Relaxed structures from a DFT study of an adlayer of CH3 on Al-terminated Al3Ti(110)

They can include metastable forms and reference structures, such as a clean host or a free molecule. Learned potentials proposed many of the starting structures, and made any amorphous part.

A slab (Al66C14H42Ti18), relaxed in rev-vdW-DF2 with the first 48 atoms held:
140
Lattice="10.842 0 0 -2.7105 12.9145 0 0 0 25" pbc="T T F"
Al 1.355 2.152 6
Al 4.066 2.152 6
Al 6.776 2.152 6
Al 9.487 2.152 6
Al -1.355 6.457 6
Al 1.355 6.457 6
Al 4.066 6.457 6
Al 6.776 6.457 6
Al -1.355 10.762 6
Al 1.355 10.762 6
Al 4.066 10.762 6
Al 6.776 10.762 6
Al 0 0 7.355
Ti 2.711 0 7.355
Al 5.421 0 7.355
Ti 8.132 0 7.355
Ti 0 4.305 7.355
Al 2.71 4.305 7.355
Ti 5.421 4.305 7.355
Al 8.132 4.305 7.355
Al 0 8.61 7.355
Ti 2.711 8.61 7.355
Al 5.421 8.61 7.355
Ti 8.131 8.61 7.355
Al 1.355 2.152 8.71
Al 4.066 2.152 8.71
Al 6.776 2.152 8.71
Al 9.487 2.152 8.71
Al -1.355 6.457 8.71
Al 1.355 6.457 8.71
Al 4.066 6.457 8.71
Al 6.776 6.457 8.71
Al -1.355 10.762 8.71
Al 1.355 10.762 8.71
Al 4.066 10.762 8.71
Al 6.776 10.762 8.71
Ti 0 0 10.066
Al 2.711 0 10.066
Ti 5.421 0 10.066
Al 8.132 0 10.066
Al 0 4.305 10.066
Ti 2.71 4.305 10.066
Al 5.421 4.305 10.066
Ti 8.132 4.305 10.066
Ti 0 8.61 10.066
Al 2.711 8.61 10.066
Ti 5.421 8.61 10.066
Al 8.131 8.61 10.066
Al 1.339 2.162 11.402
Al 4.057 2.174 11.401
Al 6.76 2.163 11.403
Al 9.476 2.175 11.401
Al -1.317 6.478 11.416
Al 4.103 6.48 11.416
Al -1.354 10.742 11.355
Al 4.068 10.743 11.357
Al 1.39 6.441 11.514
Al 6.811 6.44 11.511
Al 1.378 10.781 11.465
Al 6.8 10.781 11.474
Ti 2.615 0.056 12.659
Ti 8.036 0.058 12.656
Al 5.315 0.116 12.829
Al 10.739 0.12 12.825
Ti 0.083 4.211 12.84
Ti 5.504 4.214 12.841
Al 2.851 4.305 12.774
Al 8.271 4.306 12.775
Al 0.053 8.669 12.795
Ti 2.781 8.688 12.798
Al 5.473 8.666 12.795
Ti 8.203 8.684 12.796
Al -1.447 11.001 13.953
Al 3.982 11.003 13.954
Al 4.035 6.381 14.148
Al 9.46 6.38 14.147
Al 9.328 2.048 14.216
Al 3.909 2.052 14.214
Al 1.194 11.248 14.338
Al 1.341 7.039 14.416
Al 6.761 7.025 14.406
Al 6.611 11.292 14.361
Al 1.268 1.808 14.467
Al 6.688 1.804 14.47
H 0.396 4.698 14.76
H 5.815 4.694 14.764
C 1.082 3.836 15.008
C 6.503 3.832 15.011
H 8.504 8.7 15.04
H 3.096 8.71 15.057
H 2.058 4.274 15.231
H 7.479 4.272 15.234
C -1.657 9.551 15.321
C 3.778 9.56 15.332
H -0.699 9.102 15.597
H 4.738 9.112 15.604
H 0.658 3.53 15.979
H 6.081 3.525 15.983
C 3.927 5.91 16.123
C 9.353 5.91 16.122
H 0.19 0.14 16.157
H 5.607 0.137 16.157
C 1.046 0.823 16.209
C 6.461 0.822 16.213
C 3.761 2.327 16.224
C 9.184 2.323 16.227
H 3.316 10.002 16.226
H 8.717 9.986 16.215
C 1.111 10.99 16.33
C 6.54 11.006 16.348
H 1.953 0.222 16.354
H 7.369 0.223 16.361
H -0.614 5.328 16.429
H 3.04 5.314 16.365
H 4.801 5.326 16.429
H 8.467 5.311 16.363
C 1.208 7.244 16.408
C 6.63 7.235 16.398
H 2.813 2.774 16.544
H 8.235 2.77 16.547
H 4.553 2.96 16.641
H 9.976 2.957 16.642
H 1.163 9.929 16.607
H 6.577 9.94 16.608
H 3.831 1.342 16.706
H 9.255 1.338 16.708
H 3.892 6.812 16.746
H 9.314 6.811 16.744
H 0.299 7.789 16.689
H 5.72 7.78 16.678
H 7.493 7.822 16.74
H 0.15 11.38 16.698
H 5.587 11.404 16.728
H 2.072 7.829 16.752
H 1.911 11.518 16.868
H 7.351 11.512 16.892
H 1.209 6.297 16.962
H 6.631 6.29 16.956
H 0.92 1.47 17.09
H 6.33 1.469 17.093

A slab (Al66C14H42Ti18), relaxed in rev-vdW-DF2 with the first 48 atoms held:
140
Lattice="10.842 0 0 -2.7105 12.9145 0 0 0 25" pbc="T T F"
Al 1.355 2.152 6
Al 4.066 2.152 6
Al 6.776 2.152 6
Al 9.487 2.152 6
Al -1.355 6.457 6
Al 1.355 6.457 6
Al 4.066 6.457 6
Al 6.776 6.457 6
Al -1.355 10.762 6
Al 1.355 10.762 6
Al 4.066 10.762 6
Al 6.776 10.762 6
Al 0 0 7.355
Ti 2.711 0 7.355
Al 5.421 0 7.355
Ti 8.132 0 7.355
Ti 0 4.305 7.355
Al 2.71 4.305 7.355
Ti 5.421 4.305 7.355
Al 8.132 4.305 7.355
Al 0 8.61 7.355
Ti 2.711 8.61 7.355
Al 5.421 8.61 7.355
Ti 8.131 8.61 7.355
Al 1.355 2.152 8.71
Al 4.066 2.152 8.71
Al 6.776 2.152 8.71
Al 9.487 2.152 8.71
Al -1.355 6.457 8.71
Al 1.355 6.457 8.71
Al 4.066 6.457 8.71
Al 6.776 6.457 8.71
Al -1.355 10.762 8.71
Al 1.355 10.762 8.71
Al 4.066 10.762 8.71
Al 6.776 10.762 8.71
Ti 0 0 10.066
Al 2.711 0 10.066
Ti 5.421 0 10.066
Al 8.132 0 10.066
Al 0 4.305 10.066
Ti 2.71 4.305 10.066
Al 5.421 4.305 10.066
Ti 8.132 4.305 10.066
Ti 0 8.61 10.066
Al 2.711 8.61 10.066
Ti 5.421 8.61 10.066
Al 8.131 8.61 10.066
Al -1.352 6.484 11.42
Al 1.332 6.49 11.395
Al 4.069 6.484 11.42
Al 6.753 6.49 11.395
Al -1.336 10.741 11.448
Al 1.363 10.718 11.4
Al 4.086 10.741 11.449
Al 6.784 10.718 11.401
Al 1.328 2.157 11.465
Al 4.05 2.159 11.509
Al 6.749 2.158 11.466
Al 9.471 2.16 11.509
Ti -0.065 4.392 12.724
Ti 5.356 4.391 12.725
Ti 2.753 8.565 12.747
Ti 8.174 8.565 12.748
Ti 0.046 12.877 12.673
Ti 5.467 12.878 12.673
Al 0.048 0 12.844
Al 5.47 -0.001 12.842
Al 2.572 4.36 12.755
Al 7.994 4.361 12.755
Al 0.044 8.567 12.895
Al 5.465 8.566 12.896
Al 1.607 1.959 14.142
Al 7.024 1.956 14.143
Al 6.846 10.648 14.103
Al 1.426 10.652 14.1
Al 1.436 6.4 14.199
Al 6.856 6.4 14.199
Al -1.276 6.546 14.333
Al 4.145 6.545 14.335
Al -1.245 11.027 14.291
Al 4.176 11.025 14.291
H -0.605 3.421 14.426
H 4.816 3.422 14.427
C 4.286 4.358 14.772
C 9.705 4.356 14.769
Al 3.645 0.365 15.029
Al 9.059 0.358 15.033
H 3.288 4.001 15.069
H 8.707 3.998 15.065
H -0.629 4.617 15.711
H 4.796 4.616 15.713
H 2.127 9.107 16.043
H 7.552 9.107 16.049
C 1.369 9.897 15.973
C 6.795 9.896 15.977
C 1.325 2.361 16.088
C 6.749 2.364 16.089
H 0.389 9.442 16.131
H 5.815 9.442 16.137
C 1.585 5.936 16.175
C 7.005 5.94 16.176
C -1.125 7.271 16.208
C 4.293 7.273 16.208
H 0.46 2.999 16.299
H 5.886 3.006 16.301
C -1.353 11.21 16.289
C 4.067 11.203 16.29
H 2.436 5.28 16.387
H 7.855 5.281 16.387
H -0.155 7.737 16.389
H 5.262 7.741 16.39
H 3.521 8.037 16.356
H 8.947 8.037 16.357
H 2.207 2.868 16.507
H 7.633 2.87 16.505
H 0.691 5.424 16.55
H -2.139 11.929 16.544
H 3.283 11.924 16.545
H 1.195 1.425 16.648
H 6.11 5.431 16.553
H 6.618 1.43 16.652
H -0.409 11.595 16.689
H 5.012 11.584 16.693
H 1.711 6.845 16.777
H 7.135 6.849 16.776
H -1.565 10.271 16.816
H 3.85 10.264 16.813
H 1.548 10.623 16.775
H 6.975 10.624 16.777
C 3.979 0.714 16.95
C 9.394 0.709 16.953
H -1.274 6.495 16.971
H 4.145 6.497 16.973
H 4.205 1.779 17.107
H 9.621 1.773 17.11
H 4.789 0.133 17.408
H 10.202 0.126 17.412
H 3.056 0.494 17.506
H 8.47 0.489 17.509

A slab (Al66C14H42Ti18), relaxed in rev-vdW-DF2 with the first 48 atoms held:
140
Lattice="10.842 0 0 -2.7105 12.9145 0 0 0 25" pbc="T T F"
Al 1.355 2.152 6
Al 4.066 2.152 6
Al 6.776 2.152 6
Al 9.487 2.152 6
Al -1.355 6.457 6
Al 1.355 6.457 6
Al 4.066 6.457 6
Al 6.776 6.457 6
Al -1.355 10.762 6
Al 1.355 10.762 6
Al 4.066 10.762 6
Al 6.776 10.762 6
Al 0 0 7.355
Ti 2.711 0 7.355
Al 5.421 0 7.355
Ti 8.132 0 7.355
Ti 0 4.305 7.355
Al 2.71 4.305 7.355
Ti 5.421 4.305 7.355
Al 8.132 4.305 7.355
Al 0 8.61 7.355
Ti 2.711 8.61 7.355
Al 5.421 8.61 7.355
Ti 8.131 8.61 7.355
Al 1.355 2.152 8.71
Al 4.066 2.152 8.71
Al 6.776 2.152 8.71
Al 9.487 2.152 8.71
Al -1.355 6.457 8.71
Al 1.355 6.457 8.71
Al 4.066 6.457 8.71
Al 6.776 6.457 8.71
Al -1.355 10.762 8.71
Al 1.355 10.762 8.71
Al 4.066 10.762 8.71
Al 6.776 10.762 8.71
Ti 0 0 10.066
Al 2.711 0 10.066
Ti 5.421 0 10.066
Al 8.132 0 10.066
Al 0 4.305 10.066
Ti 2.71 4.305 10.066
Al 5.421 4.305 10.066
Ti 8.132 4.305 10.066
Ti 0 8.61 10.066
Al 2.711 8.61 10.066
Ti 5.421 8.61 10.066
Al 8.131 8.61 10.066
Al 1.362 2.121 11.431
Al 6.734 2.164 11.399
Al 9.476 2.155 11.363
Al 1.303 6.44 11.431
Al 4.065 6.474 11.409
Al 6.789 6.476 11.419
Al -1.358 10.745 11.424
Al 1.372 10.734 11.409
Al 4.112 10.796 11.435
Al 4.066 2.146 11.544
Al 9.466 6.427 11.508
Al 6.784 10.79 11.523
Al 0.096 0.045 12.732
Al 7.966 4.234 12.726
Ti 2.747 8.567 12.729
Ti 8.178 8.629 12.709
Ti 0.05 12.833 12.677
Ti 8.184 0.1 12.765
Ti -0.082 4.232 12.764
Al 2.54 4.303 12.782
Ti 5.325 4.425 12.757
Al 0.058 8.592 12.834
Al 5.44 8.555 12.844
Al 2.793 12.876 12.871
Al 9.532 2.181 13.978
Al 6.629 2.158 14.09
Al 4.16 10.659 14.132
Al 1.632 1.931 14.18
Al 1.379 6.539 14.159
Al 7.083 6.492 14.154
Al 1.367 10.596 14.204
Al -1.456 10.945 14.221
H 4.604 3.491 14.392
Al 4.14 6.624 14.378
H -0.965 4.978 14.543
C 4.327 4.504 14.833
Al 6.96 9.503 14.842
H 5.951 12.603 14.828
Al -1.49 7.994 14.943
Al 3.763 0.4 14.995
C 10.008 3.943 14.963
C 9.131 0.633 15.203
H 3.341 4.301 15.281
H 10.121 0.322 15.553
H 0.043 3.938 15.607
H 9.122 3.854 15.613
H 5.022 4.647 15.671
C 4.225 11.284 16.045
H 8.525 0.928 16.067
C 6.628 2.406 16.086
C 7.288 5.937 16.09
C 1.257 6.058 16.107
H 3.572 12.165 16.098
C 1.297 2.064 16.181
C 1.336 10.178 16.183
C -1.683 11.352 16.195
H 1.905 5.19 16.304
H 8.272 5.483 16.264
C 4.225 7.129 16.322
H 1.946 9.275 16.34
H 7.468 3.045 16.399
H 6.542 5.185 16.377
H 5.213 11.583 16.403
H 8.231 11.894 16.419
H 0.241 2.165 16.468
H 5.712 2.879 16.458
H 0.253 5.797 16.452
H 3.664 8.061 16.489
H 0.319 9.967 16.518
H -0.851 12.006 16.487
H 6.73 1.447 16.61
H 1.834 2.923 16.618
H 1.662 1.167 16.694
H 1.622 6.889 16.722
H 5.247 7.278 16.677
H 3.834 10.518 16.724
H 7.195 6.772 16.796
C 6.589 9.53 16.793
H 1.734 10.974 16.821
C 4.101 0.641 16.938
H 3.771 6.342 16.939
C -1.103 7.872 16.889
H -1.656 10.485 16.865
H 5.543 9.307 17.015
H -0.059 8.089 17.129
H 3.987 1.698 17.221
H 6.835 10.498 17.248
H 5.088 0.304 17.275
H -1.339 6.875 17.283
H 7.205 8.769 17.29
H -1.727 8.589 17.438
H 3.351 0.068 17.504

A slab (Al66C16H48Ti18), relaxed in rev-vdW-DF2 with the first 48 atoms held:
148
Lattice="10.842 0 0 -2.7105 12.9145 0 0 0 25" pbc="T T F"
Al 1.355 2.152 6
Al 4.066 2.152 6
Al 6.776 2.152 6
Al 9.487 2.152 6
Al -1.355 6.457 6
Al 1.355 6.457 6
Al 4.066 6.457 6
Al 6.776 6.457 6
Al -1.355 10.762 6
Al 1.355 10.762 6
Al 4.066 10.762 6
Al 6.776 10.762 6
Al 0 0 7.355
Ti 2.711 0 7.355
Al 5.421 0 7.355
Ti 8.132 0 7.355
Ti 0 4.305 7.355
Al 2.71 4.305 7.355
Ti 5.421 4.305 7.355
Al 8.132 4.305 7.355
Al 0 8.61 7.355
Ti 2.711 8.61 7.355
Al 5.421 8.61 7.355
Ti 8.131 8.61 7.355
Al 1.355 2.152 8.71
Al 4.066 2.152 8.71
Al 6.776 2.152 8.71
Al 9.487 2.152 8.71
Al -1.355 6.457 8.71
Al 1.355 6.457 8.71
Al 4.066 6.457 8.71
Al 6.776 6.457 8.71
Al -1.355 10.762 8.71
Al 1.355 10.762 8.71
Al 4.066 10.762 8.71
Al 6.776 10.762 8.71
Ti 0 0 10.066
Al 2.711 0 10.066
Ti 5.421 0 10.066
Al 8.132 0 10.066
Al 0 4.305 10.066
Ti 2.71 4.305 10.066
Al 5.421 4.305 10.066
Ti 8.132 4.305 10.066
Ti 0 8.61 10.066
Al 2.711 8.61 10.066
Ti 5.421 8.61 10.066
Al 8.131 8.61 10.066
Al 6.76 2.093 11.419
Al 9.508 2.124 11.388
Al 1.397 2.189 11.409
Al 4.083 2.162 11.375
Al 1.323 6.465 11.416
Al 4.06 6.458 11.415
Al 6.775 6.467 11.447
Al 9.46 6.476 11.407
Al 4.092 10.725 11.403
Al -1.373 10.817 11.417
Al 1.374 10.782 11.41
Al 6.79 10.768 11.42
Al 8.052 4.087 12.742
Ti 0.009 4.324 12.664
Ti 2.779 0.086 12.797
Al 0.11 0.181 12.82
Ti 5.413 4.248 12.83
Ti 2.662 8.539 12.784
Al 5.358 8.591 12.778
Al -0.064 8.821 12.79
Al 2.821 12.773 12.807
Ti 5.493 12.868 12.819
Al 2.681 4.532 12.871
Ti 8.119 8.654 12.875
H -1.147 5.604 13.687
Al 4.019 2.247 13.973
Al 9.501 2.348 14.128
Al 6.773 10.788 14.079
Al 6.785 1.98 14.215
Al 1.308 2.297 14.198
Al 7.037 6.234 14.156
Al 4.262 6.532 14.168
Al 1.36 10.731 14.167
Al 4.03 10.686 14.195
Al -1.349 10.951 14.195
H -0.086 4.404 14.609
C -0.51 5.502 14.62
H 2.511 8.634 14.775
H 8.359 0.315 14.862
Al 1.478 5.942 14.925
Al -1.216 7.493 14.944
H 0.226 12.752 14.877
C 3.79 0.554 15.039
H 5.26 4.463 15.018
H 7.627 8.391 14.973
C 6.456 12.496 15.139
C 1.719 7.925 15.171
C 4.489 3.694 15.287
H 0.824 8.532 15.327
C 6.946 9.225 15.315
H 1.98 12.899 15.261
H 10.064 0.154 15.388
H 9.649 5.274 15.452
H 5.999 8.727 15.533
H 3.593 4.239 15.597
H 3.482 1.042 15.974
C 9.231 2.817 16.083
C 7.303 5.867 16.147
H 6.054 12.077 16.072
C 6.56 1.588 16.208
C 1.484 2.063 16.207
H 4.914 3.178 16.156
H 8.298 3.364 16.238
C 4.307 6.728 16.188
H 2.13 7.829 16.19
H 7.405 9.584 16.245
C 1.245 10.631 16.212
C 4.286 10.556 16.208
C -1.679 11.238 16.185
H 1.436 0.991 16.446
H 10.04 3.484 16.395
H 6.666 5.004 16.396
H 4.653 7.74 16.444
H 8.179 11.636 16.443
H 7.341 0.891 16.539
H 5.599 1.133 16.466
H 8.303 5.596 16.502
H 0.329 10.133 16.53
H 2.416 2.47 16.622
H 5.006 6.013 16.627
H 3.817 9.631 16.568
H 2.066 10.045 16.62
H 5.318 10.523 16.569
H -0.933 11.943 16.574
H 3.367 6.568 16.718
H -1.555 10.301 16.743
H 3.782 11.402 16.7
H 1.263 11.613 16.7
H 9.24 1.95 16.756
H 0.673 2.545 16.753
H 6.665 2.491 16.825
C 1.488 5.245 16.819
H 6.973 6.717 16.759
C -1.108 7.739 16.919
H 0.6 4.639 17.043
H 2.36 4.67 17.156
H -0.301 8.41 17.244
H 8.793 8.117 17.344
H -0.913 6.762 17.387
H 1.42 6.138 17.466

A slab (Al66C16H48Ti18), relaxed in rev-vdW-DF2 with the first 48 atoms held:
148
Lattice="10.842 0 0 -2.7105 12.9145 0 0 0 25" pbc="T T F"
Al 1.355 2.152 6
Al 4.066 2.152 6
Al 6.776 2.152 6
Al 9.487 2.152 6
Al -1.355 6.457 6
Al 1.355 6.457 6
Al 4.066 6.457 6
Al 6.776 6.457 6
Al -1.355 10.762 6
Al 1.355 10.762 6
Al 4.066 10.762 6
Al 6.776 10.762 6
Al 0 0 7.355
Ti 2.711 0 7.355
Al 5.421 0 7.355
Ti 8.132 0 7.355
Ti 0 4.305 7.355
Al 2.71 4.305 7.355
Ti 5.421 4.305 7.355
Al 8.132 4.305 7.355
Al 0 8.61 7.355
Ti 2.711 8.61 7.355
Al 5.421 8.61 7.355
Ti 8.131 8.61 7.355
Al 1.355 2.152 8.71
Al 4.066 2.152 8.71
Al 6.776 2.152 8.71
Al 9.487 2.152 8.71
Al -1.355 6.457 8.71
Al 1.355 6.457 8.71
Al 4.066 6.457 8.71
Al 6.776 6.457 8.71
Al -1.355 10.762 8.71
Al 1.355 10.762 8.71
Al 4.066 10.762 8.71
Al 6.776 10.762 8.71
Ti 0 0 10.066
Al 2.711 0 10.066
Ti 5.421 0 10.066
Al 8.132 0 10.066
Al 0 4.305 10.066
Ti 2.71 4.305 10.066
Al 5.421 4.305 10.066
Ti 8.132 4.305 10.066
Ti 0 8.61 10.066
Al 2.711 8.61 10.066
Ti 5.421 8.61 10.066
Al 8.131 8.61 10.066
Al 6.761 2.093 11.419
Al 9.509 2.124 11.388
Al 1.398 2.189 11.409
Al 4.083 2.163 11.376
Al 1.324 6.466 11.416
Al 4.061 6.458 11.414
Al 6.775 6.468 11.447
Al 9.46 6.476 11.408
Al 4.092 10.725 11.403
Al -1.372 10.817 11.417
Al 1.374 10.782 11.41
Al 6.79 10.768 11.42
Al 8.054 4.087 12.742
Ti 0.011 4.325 12.663
Ti 2.78 0.086 12.798
Al 0.111 0.182 12.82
Ti 5.414 4.248 12.83
Ti 2.663 8.539 12.785
Al 5.359 8.592 12.778
Al -0.063 8.82 12.79
Al 2.822 12.773 12.807
Ti 5.494 12.868 12.819
Al 2.683 4.531 12.87
Ti 8.12 8.655 12.875
H -1.144 5.605 13.688
Al 4.021 2.248 13.975
Al 9.503 2.349 14.128
Al 6.774 10.787 14.079
Al 6.787 1.98 14.215
Al 1.31 2.298 14.198
Al 7.04 6.233 14.156
Al 4.265 6.532 14.166
Al 1.36 10.731 14.168
Al 4.031 10.688 14.194
Al -1.348 10.951 14.196
H -0.083 4.405 14.608
C -0.506 5.503 14.619
H 2.515 8.637 14.776
H 8.362 0.315 14.861
Al 1.481 5.943 14.925
Al -1.215 7.494 14.944
H 0.229 12.753 14.877
C 3.793 0.554 15.039
H 5.263 4.464 15.019
H 7.626 8.39 14.975
C 6.459 12.496 15.138
C 1.726 7.925 15.172
C 4.492 3.696 15.288
H 0.83 8.53 15.333
C 6.945 9.225 15.316
H 1.983 12.899 15.26
H 10.068 0.154 15.386
H 9.655 5.276 15.453
H 5.999 8.727 15.535
H 3.596 4.24 15.599
H 3.485 1.042 15.974
C 9.236 2.815 16.083
C 7.309 5.864 16.147
H 6.058 12.078 16.071
C 6.563 1.588 16.208
C 1.488 2.064 16.207
H 4.918 3.179 16.157
H 8.302 3.361 16.241
C 4.311 6.729 16.185
H 2.142 7.826 16.189
H 7.405 9.584 16.247
C 1.247 10.631 16.212
C 4.287 10.561 16.208
C -1.677 11.238 16.186
H 1.439 0.993 16.447
H 10.044 3.483 16.395
H 6.67 5.003 16.396
H 4.635 7.748 16.441
H 8.18 11.636 16.444
H 7.345 0.893 16.539
H 5.603 1.133 16.466
H 8.309 5.59 16.5
H 0.33 10.134 16.53
H 2.421 2.47 16.621
H 5.024 6.029 16.623
H 3.817 9.637 16.57
H 2.067 10.044 16.62
H 5.319 10.527 16.569
H -0.932 11.943 16.574
H 3.375 6.549 16.716
H -1.554 10.301 16.743
H 3.783 11.408 16.699
H 1.266 11.613 16.7
H 9.247 1.948 16.756
H 0.679 2.548 16.754
H 6.667 2.491 16.825
C 1.489 5.246 16.819
H 6.984 6.715 16.76
C -1.106 7.74 16.919
H 0.599 4.643 17.043
H 2.359 4.668 17.156
H -0.298 8.411 17.243
H 8.796 8.119 17.344
H -0.911 6.763 17.387
H 1.425 6.139 17.466

A slab (Al66C16H48Ti18), relaxed in rev-vdW-DF2 with the first 48 atoms held:
148
Lattice="10.842 0 0 -2.7105 12.9145 0 0 0 25" pbc="T T F"
Al 1.355 2.152 6
Al 4.066 2.152 6
Al 6.776 2.152 6
Al 9.487 2.152 6
Al -1.355 6.457 6
Al 1.355 6.457 6
Al 4.066 6.457 6
Al 6.776 6.457 6
Al -1.355 10.762 6
Al 1.355 10.762 6
Al 4.066 10.762 6
Al 6.776 10.762 6
Al 0 0 7.355
Ti 2.711 0 7.355
Al 5.421 0 7.355
Ti 8.132 0 7.355
Ti 0 4.305 7.355
Al 2.71 4.305 7.355
Ti 5.421 4.305 7.355
Al 8.132 4.305 7.355
Al 0 8.61 7.355
Ti 2.711 8.61 7.355
Al 5.421 8.61 7.355
Ti 8.131 8.61 7.355
Al 1.355 2.152 8.71
Al 4.066 2.152 8.71
Al 6.776 2.152 8.71
Al 9.487 2.152 8.71
Al -1.355 6.457 8.71
Al 1.355 6.457 8.71
Al 4.066 6.457 8.71
Al 6.776 6.457 8.71
Al -1.355 10.762 8.71
Al 1.355 10.762 8.71
Al 4.066 10.762 8.71
Al 6.776 10.762 8.71
Ti 0 0 10.066
Al 2.711 0 10.066
Ti 5.421 0 10.066
Al 8.132 0 10.066
Al 0 4.305 10.066
Ti 2.71 4.305 10.066
Al 5.421 4.305 10.066
Ti 8.132 4.305 10.066
Ti 0 8.61 10.066
Al 2.711 8.61 10.066
Ti 5.421 8.61 10.066
Al 8.131 8.61 10.066
Al 4.078 2.14 11.417
Al 9.5 2.135 11.433
Al 1.318 2.174 11.379
Al 6.738 2.166 11.4
Al -1.359 6.488 11.379
Al 6.77 6.452 11.43
Al -1.343 10.74 11.395
Al 1.355 10.725 11.4
Al 4.075 10.739 11.399
Al 6.779 10.73 11.404
Al 1.344 6.471 11.452
Al 4.065 6.466 11.458
Ti -0.097 4.295 12.749
Ti 5.349 4.303 12.706
Ti 2.687 0.108 12.805
Ti 8.106 0.102 12.823
Ti 2.756 8.55 12.816
Ti 8.182 8.577 12.793
Al 0.068 8.66 12.827
Al 5.491 8.689 12.829
Al 2.634 12.718 12.767
Al 8.052 12.731 12.77
Al 8.047 4.242 12.933
Al 2.636 4.321 12.869
H 1.51 1.476 13.799
H 6.931 1.447 13.903
Al 9.416 6.31 13.983
Al 6.681 6.362 14.136
Al -1.325 10.877 14.122
Al 4.093 10.861 14.135
Al 4.357 2.071 14.173
Al 9.765 2.066 14.211
Al 1.218 6.271 14.223
Al 1.38 10.592 14.244
Al 6.809 10.611 14.254
Al 4.023 6.033 14.4
C 2.404 1.391 14.48
C 7.84 1.344 14.553
H 2.401 0.371 14.943
H 3.072 8.63 14.91
H 8.484 8.698 14.939
H 7.87 0.301 14.96
C -1.604 7.905 15.21
H 2.139 2.092 15.282
C 3.813 7.858 15.26
H 7.599 1.988 15.408
H -0.668 8.421 15.435
H 4.753 8.387 15.441
Al 5.632 4.172 15.467
Al 0.065 4.088 15.712
H 4.355 0.29 15.943
H 9.773 0.351 16.017
C 4.733 1.319 16.035
H 2.832 5.122 15.976
C 10.198 1.364 16.088
H 8.835 7.499 16.148
C -1.352 11.428 16.074
C 4.069 11.396 16.091
H 8.377 4.659 16.178
C 6.596 6.744 16.156
C 1.105 6.777 16.212
H 3.391 7.594 16.243
H 6.73 7.831 16.182
H 1.205 7.867 16.206
C 1.342 10.272 16.242
C 6.775 10.265 16.249
C 3.868 4.92 16.288
H -0.459 12.003 16.346
H 3.204 12.037 16.27
H -2.224 12.06 16.25
H 0.393 1.266 16.416
H 5.761 1.267 16.403
H 4.966 11.958 16.372
H 0.432 9.731 16.525
H 2.204 9.666 16.543
H 5.872 9.708 16.524
H 7.644 9.668 16.546
H 3.754 3.857 16.562
C 9.311 4.65 16.749
H 7.401 6.291 16.74
H 5.657 6.547 16.682
H 0.127 6.563 16.655
H 4.12 1.801 16.814
H 4.002 10.533 16.765
H -1.408 10.571 16.755
H 1.368 11.193 16.839
H 9.63 1.882 16.877
H 1.857 6.389 16.905
H 6.789 11.179 16.857
H 2.099 2.816 17.09
H 7.188 2.872 17.237
C 1.258 3.509 17.227
C 6.379 3.615 17.235
H 4.037 5.473 17.224
H 9.414 5.624 17.252
H 9.184 3.914 17.559
H 5.542 3.183 17.802
H 1.639 4.386 17.77
H 6.74 4.49 17.792
H 0.547 3.008 17.903
